Relaxed structures from a DFT study of the Ti adatom on Si-terminated C49 TiSi2(010)

They can include metastable forms and reference structures, such as a clean host or a free molecule. Learned potentials proposed many of the starting structures, and made any amorphous part.

A slab (Si56Ti25), relaxed in r2SCAN with the first 32 atoms held:
81
Lattice="7.0539 -7.1303 0 7.0539 7.1303 0 0 0 24" pbc="T T F"
Si 7.054 -4.457 6.5
Si 3.527 -0.891 6.5
Si 7.054 -0.891 6.5
Si 10.581 -0.891 6.5
Si 3.527 2.674 6.5
Si 7.054 2.674 6.5
Si 10.581 2.674 6.5
Si 7.054 6.239 6.5
Ti 5.29 -2.674 7.106
Ti 8.817 -2.674 7.106
Ti 1.763 0.891 7.106
Ti 5.29 0.891 7.106
Ti 8.817 0.891 7.106
Ti 12.344 0.891 7.106
Ti 5.29 4.456 7.106
Ti 8.817 4.456 7.106
Si 7.054 -6.239 9.094
Si 5.29 -4.457 9.086
Si 8.817 -4.457 9.086
Si 3.527 -2.674 9.094
Si 7.054 -2.674 9.094
Si 10.581 -2.674 9.094
Si 1.763 -0.891 9.086
Si 5.29 -0.891 9.086
Si 8.817 -0.891 9.086
Si 12.344 -0.891 9.086
Si 3.527 0.891 9.094
Si 7.054 0.891 9.094
Si 10.581 0.891 9.094
Si 5.29 2.674 9.086
Si 8.817 2.674 9.086
Si 7.054 4.456 9.094
Ti 7.072 -4.464 11.068
Ti 3.537 -0.908 11.088
Ti 7.041 -0.899 11.081
Ti 10.601 -0.874 11.079
Ti 3.538 2.672 11.081
Ti 7.046 2.671 11.083
Ti 10.552 2.672 11.06
Ti 7.043 6.255 11.083
Si 8.842 -2.676 11.677
Si 1.773 0.899 11.694
Si 5.286 0.876 11.72
Si 8.808 0.899 11.68
Si 8.802 4.449 11.684
Si 5.296 4.473 11.714
Si 5.273 -2.78 11.831
Si 12.342 0.989 11.847
Si 8.817 -4.458 13.319
Si 1.768 -0.887 13.259
Si 5.285 -0.901 13.337
Si 8.842 -0.884 13.261
Si 12.352 -0.887 13.338
Si 5.301 2.675 13.296
Si 8.819 2.675 13.306
Ti 7.096 -2.648 13.681
Ti 7.072 -6.266 13.843
Ti 3.492 -2.677 13.833
Ti 7.068 0.891 13.848
Ti 10.549 0.87 13.825
Ti 7.06 4.456 13.844
Si 5.306 -4.447 13.875
Ti 10.588 -2.67 13.852
Ti 3.538 0.91 13.863
Si 8.76 -2.716 15.712
Si 7.023 -0.963 15.691
Si 3.457 -0.904 15.811
Si 1.745 0.84 15.832
Si 10.651 2.699 15.843
Si 10.599 -0.837 15.942
Si 5.358 0.933 15.927
Si 12.382 0.969 15.918
Si 3.58 2.733 15.913
Si 8.828 4.446 15.934
Si 7.049 6.243 15.892
Si 8.863 0.883 15.964
Si 7.092 2.69 15.957
Si 5.318 4.476 16.016
Ti 6.281 -3.472 16.244
Si 5.266 -1.052 17.336
Si 8.668 -4.476 17.359

A slab (Si56Ti25), relaxed in r2SCAN with the first 32 atoms held:
81
Lattice="7.0539 -7.1303 0 7.0539 7.1303 0 0 0 24" pbc="T T F"
Si 7.054 -4.457 6.5
Si 3.527 -0.891 6.5
Si 7.054 -0.891 6.5
Si 10.581 -0.891 6.5
Si 3.527 2.674 6.5
Si 7.054 2.674 6.5
Si 10.581 2.674 6.5
Si 7.054 6.239 6.5
Ti 5.29 -2.674 7.106
Ti 8.817 -2.674 7.106
Ti 1.763 0.891 7.106
Ti 5.29 0.891 7.106
Ti 8.817 0.891 7.106
Ti 12.344 0.891 7.106
Ti 5.29 4.456 7.106
Ti 8.817 4.456 7.106
Si 7.054 -6.239 9.094
Si 5.29 -4.457 9.086
Si 8.817 -4.457 9.086
Si 3.527 -2.674 9.094
Si 7.054 -2.674 9.094
Si 10.581 -2.674 9.094
Si 1.763 -0.891 9.086
Si 5.29 -0.891 9.086
Si 8.817 -0.891 9.086
Si 12.344 -0.891 9.086
Si 3.527 0.891 9.094
Si 7.054 0.891 9.094
Si 10.581 0.891 9.094
Si 5.29 2.674 9.086
Si 8.817 2.674 9.086
Si 7.054 4.456 9.094
Ti 7.06 -4.453 11.084
Ti 3.531 -0.881 11.085
Ti 7.051 -0.893 11.082
Ti 10.573 -0.897 11.069
Ti 3.536 2.671 11.081
Ti 7.054 2.676 11.084
Ti 10.574 2.675 11.074
Ti 7.06 6.241 11.077
Si 5.292 -2.686 11.722
Si 5.283 0.902 11.736
Si 8.812 0.887 11.686
Si 12.331 0.903 11.685
Si 5.298 4.445 11.692
Si 8.817 4.466 11.7
Si 8.816 -2.714 11.769
Si 1.787 0.925 11.773
Si 1.774 -0.901 13.341
Si 5.278 -0.891 13.319
Si 8.806 -0.874 13.312
Si 12.328 -0.894 13.272
Si 5.281 2.681 13.346
Si 8.801 2.672 13.286
Si 5.318 -4.461 13.364
Si 8.793 -4.466 13.536
Ti 7.039 -6.288 13.693
Ti 3.515 -2.717 13.796
Ti 7.057 -2.632 13.824
Ti 10.599 -2.623 13.778
Ti 7.057 0.904 13.837
Ti 10.57 0.891 13.819
Ti 3.539 0.879 13.939
Ti 7.041 4.47 13.856
Si 12.435 0.934 15.707
Si 5.38 -2.711 15.814
Si 3.589 -1.141 15.824
Si 3.503 2.84 15.76
Si 7.244 6.397 15.825
Si 8.772 -2.651 15.874
Si 7.034 -0.873 15.911
Si 10.584 -0.906 15.904
Si 10.522 2.623 15.9
Si 7.067 2.706 15.944
Si 5.291 4.542 15.934
Si 8.8 4.452 15.921
Si 8.817 0.873 15.961
Ti 7.848 -5.213 16.11
Si 5.432 0.958 16.104
Si 3.153 0.815 16.96
Si 5.37 -4.488 17.406
